Relaxed structures: Fm-3m RbI(110) on R-3c Al2O3(01-12)

2 cells of RbI(110) on 3 of Al2O3(01-12), with [1-10] along [01-1-1]; the film is strained by −1.1% and −2.6% in the plane and +1.0% along its normal. The learned potential PET-MAD placed the film on the substrate, for up to three pairs of terminations. DFT then relaxed up to 6 Å on each side of the interface, with the rest of the substrate held and the rest of the film rigid, and the same atoms of each slab alone.

The interface (60 Al, 14 I, 90 O and 14 Rb atoms), relaxed in r2SCAN+rVV10:
178
Lattice="0 5.1145 0 -14.2472 0 0 0 0 48" pbc="T T F"
O -11.106 1.017 6.859
O -6.357 1.017 6.859
O -1.608 1.017 6.859
O -10.264 3.575 6.861
O -5.515 3.575 6.861
O -0.766 3.575 6.861
Al -9.633 0.123 7.268
Al -4.884 0.123 7.268
Al -0.135 0.123 7.268
Al -11.737 2.68 7.268
Al -6.988 2.68 7.268
Al -2.239 2.68 7.268
O -13.317 1.597 7.774
O -8.568 1.597 7.774
O -3.819 1.597 7.774
O -12.803 4.154 7.774
O -8.053 4.154 7.774
O -3.304 4.154 7.774
Al -11.89 0.474 8.549
Al -7.141 0.474 8.549
Al -2.392 0.474 8.549
Al -14.229 3.032 8.55
Al -9.48 3.032 8.55
Al -4.731 3.032 8.55
O -11.137 2.291 8.999
O -6.388 2.291 8.999
O -1.639 2.291 8.999
O -10.233 4.849 8.999
O -5.484 4.849 8.999
O -0.735 4.849 8.999
O -12.609 0.562 10.275
O -7.86 0.562 10.275
O -3.111 0.562 10.275
O -13.511 3.118 10.276
O -8.762 3.118 10.276
O -4.013 3.118 10.276
Al -11.872 2.348 10.661
Al -7.122 2.348 10.661
Al -2.373 2.348 10.661
Al -9.499 4.905 10.662
Al -4.75 4.905 10.662
Al -0.001 4.905 10.662
O -10.418 1.233 11.369
O -5.669 1.233 11.369
O -0.92 1.233 11.369
O -10.953 3.791 11.369
O -6.203 3.791 11.369
O -1.454 3.791 11.369
Al -11.873 0.119 12.077
Al -7.124 0.119 12.077
Al -2.374 0.119 12.077
Al -9.498 2.676 12.077
Al -4.749 2.676 12.077
Al 0 2.676 12.077
O -12.6 1.909 12.432
O -7.851 1.909 12.432
O -3.102 1.909 12.432
O -13.52 4.466 12.432
O -8.771 4.466 12.432
O -4.022 4.466 12.432
O -11.145 0.206 13.778
O -6.396 0.206 13.778
O -1.647 0.206 13.778
O -10.225 2.763 13.778
O -5.476 2.763 13.778
O -0.727 2.763 13.778
Al -11.873 1.996 14.133
Al -7.124 1.996 14.133
Al -2.374 1.996 14.133
Al -9.498 4.553 14.133
Al -4.749 4.553 14.133
Al 0 4.553 14.133
O -13.327 0.881 14.841
O -8.578 0.881 14.841
O -3.829 0.881 14.841
O -12.793 3.438 14.841
O -8.044 3.438 14.841
O -3.295 3.438 14.841
Al -9.498 2.323 15.549
Al -4.749 2.323 15.549
Al 0 2.323 15.549
Al -11.873 4.881 15.549
Al -7.124 4.881 15.549
Al -2.374 4.881 15.549
O -11.145 1.556 15.904
O -6.396 1.556 15.904
O -1.647 1.556 15.904
O -10.225 4.114 15.904
O -5.476 4.114 15.904
O -0.727 4.114 15.904
O -13.52 2.411 17.25
O -8.771 2.411 17.25
O -4.022 2.411 17.25
O -12.6 4.968 17.25
O -7.851 4.968 17.25
O -3.102 4.968 17.25
Al -11.873 1.643 17.605
Al -7.124 1.643 17.605
Al -2.374 1.643 17.605
Al -9.498 4.201 17.605
Al -4.749 4.201 17.605
Al 0 4.201 17.605
O -10.422 0.528 18.302
O -5.667 0.526 18.293
O -0.919 0.527 18.306
O -10.956 3.09 18.293
O -6.2 3.081 18.297
O -1.452 3.083 18.305
Al -9.499 1.972 18.995
Al -4.744 1.96 19.018
Al -0.005 1.973 19.024
Al -11.878 4.527 19.023
Al -7.122 4.522 18.991
Al -2.37 4.525 19.017
O -12.618 1.202 19.412
O -7.852 1.204 19.389
O -3.102 1.192 19.406
O -4.003 3.743 19.406
O -13.517 3.757 19.415
O -8.77 3.766 19.387
O -10.251 2.049 20.643
O -6.367 4.567 20.639
O -5.454 2.003 20.697
O -0.744 2.032 20.703
O -11.174 4.59 20.7
O -1.626 4.581 20.692
Al -11.894 1.277 21.139
Al -7.105 1.284 21.094
Al -2.411 1.278 21.136
Al -4.724 3.784 21.131
Al -14.202 3.859 21.149
Al -9.528 3.871 21.088
O -8.578 0.163 21.837
O -8.047 2.713 21.836
O -3.819 0.137 21.881
O -13.315 0.183 21.939
O -12.806 2.735 21.927
O -3.305 2.704 21.923
Al -9.605 1.669 22.316
Al -6.996 4.169 22.301
Al -0.13 1.654 22.413
Al -2.27 4.185 22.387
Al -4.881 1.592 22.566
Al -11.735 4.218 22.568
O -6.436 0.724 22.785
O -11.051 0.796 22.788
O -10.195 3.332 22.8
O -5.556 3.287 22.812
O -1.598 0.734 22.851
O -0.788 3.311 22.874
I -4.439 0.643 25.311
Rb -8.347 4.98 25.322
I -11.993 4.395 25.487
Rb -1.113 4.825 25.537
I -8.241 2.402 27.95
Rb -4.662 2.789 27.979
Rb -11.826 2.099 28.06
I -1.126 2.336 28.161
I -11.798 4.939 30.718
Rb -8.236 4.939 30.718
I -4.675 4.939 30.718
Rb -1.113 4.939 30.718
Rb -11.798 2.382 33.331
I -8.236 2.382 33.331
Rb -4.675 2.382 33.331
I -1.113 2.382 33.331
I -11.798 4.939 35.944
Rb -8.236 4.939 35.944
I -4.675 4.939 35.944
Rb -1.113 4.939 35.944
Rb -11.792 2.383 38.583
I -8.231 2.384 38.591
Rb -4.669 2.383 38.583
I -1.108 2.384 38.591
Rb -8.24 4.937 41.078
Rb -1.116 4.937 41.078
I -11.802 4.944 41.156
I -4.679 4.944 41.156

The strained slab of Fm-3m RbI(110) alone (14 I and 14 Rb atoms), relaxed in r2SCAN+rVV10:
28
Lattice="0 5.1145 0 -14.2472 0 0 0 0 28.8" pbc="T T F"
I -11.801 4.948 6.574
I -4.676 4.948 6.576
Rb -8.239 4.938 6.652
Rb -1.114 4.937 6.654
Rb -11.789 2.387 9.143
I -8.228 2.384 9.143
Rb -4.666 2.385 9.143
I -1.108 2.383 9.145
I -11.789 4.94 11.787
Rb -8.227 4.94 11.787
I -4.666 4.94 11.787
Rb -1.104 4.94 11.787
Rb -11.789 2.383 14.4
I -8.227 2.383 14.4
Rb -4.666 2.383 14.4
I -1.104 2.383 14.4
I -11.789 4.94 17.013
Rb -8.227 4.94 17.013
I -4.666 4.94 17.013
Rb -1.104 4.94 17.013
Rb -11.783 2.384 19.652
I -8.222 2.385 19.66
Rb -4.66 2.384 19.652
I -1.099 2.385 19.66
Rb -8.231 4.938 22.147
Rb -1.107 4.938 22.147
I -11.793 4.945 22.226
I -4.67 4.945 22.226
